Relaxed crystal structures

Li8B18O (P-3m1), relaxed in r2SCAN:
{"group": "P-3m1", "cell": {"a": 8.169, "c": 4.224}, "sites": [["B", "12j", 0.4547, 0.1233, 0.0084], ["B", "6i", 0.4983, 0.5017, 0.2972], ["Li", "2d", "1/3", "2/3", 0.5128], ["Li", "6i", 0.1215, 0.8785, 0.301], ["O", "1b", 0, 0, 0.5]]}

Li8B18O (C2/m), relaxed in r2SCAN:
{"group": "C2/m", "cell": {"a": 14.161, "b": 8.13, "c": 4.158, "beta": 92.74}, "sites": [["Li", "4i", 0.0813, 0, 0.3809], ["Li", "4i", 0.3222, 0, 0.0171], ["Li", "8j", 0.0875, 0.2013, 0.9414], ["B", "4i", 0.4975, 0, 0.2019], ["B", "8j", 0.0612, 0.3907, 0.5003], ["B", "8j", 0.1649, 0.2872, 0.49], ["B", "8j", 0.2275, 0.1033, 0.4992], ["B", "8j", 0.2487, 0.2499, 0.203], ["O", "2a", 0, 0, 0]]}

Li9B18P (Amm2), relaxed in r2SCAN:
{"group": "Amm2", "cell": {"a": 4.175, "b": 14.449, "c": 8.337}, "sites": [["B", "4c", 0.2053, 0, 0.5], ["B", "8f", 0.2055, 0.25, 0.2487], ["B", "4e", 0.5, 0.0612, 0.3903], ["B", "4e", 0.5, 0.062, 0.6053], ["B", "4e", 0.5, 0.1654, 0.286], ["B", "4e", 0.5, 0.1657, 0.7095], ["B", "4e", 0.5, 0.227, 0.102], ["B", "4e", 0.5, 0.2273, 0.8945], ["Li", "4d", 0, 0.3322, 0.0016], ["Li", "4d", 0, 0.163, 0.9993], ["Li", "4d", 0, 0.0838, 0.2476], ["Li", "4d", 0, 0.0816, 0.7553], ["Li", "2b", 0.5, 0, 0.0943], ["P", "2a", 0, 0, 1]]}

LiB3 (P6/mmm), relaxed in r2SCAN:
{"group": "P6/mmm", "cell": {"a": 8.286, "c": 4.194}, "sites": [["B", "12p", 0.4536, 0.123, 0], ["B", "6i", 0.5, 0, 0.2921], ["Li", "6m", 0.2106, 0.4212, 0.5]]}
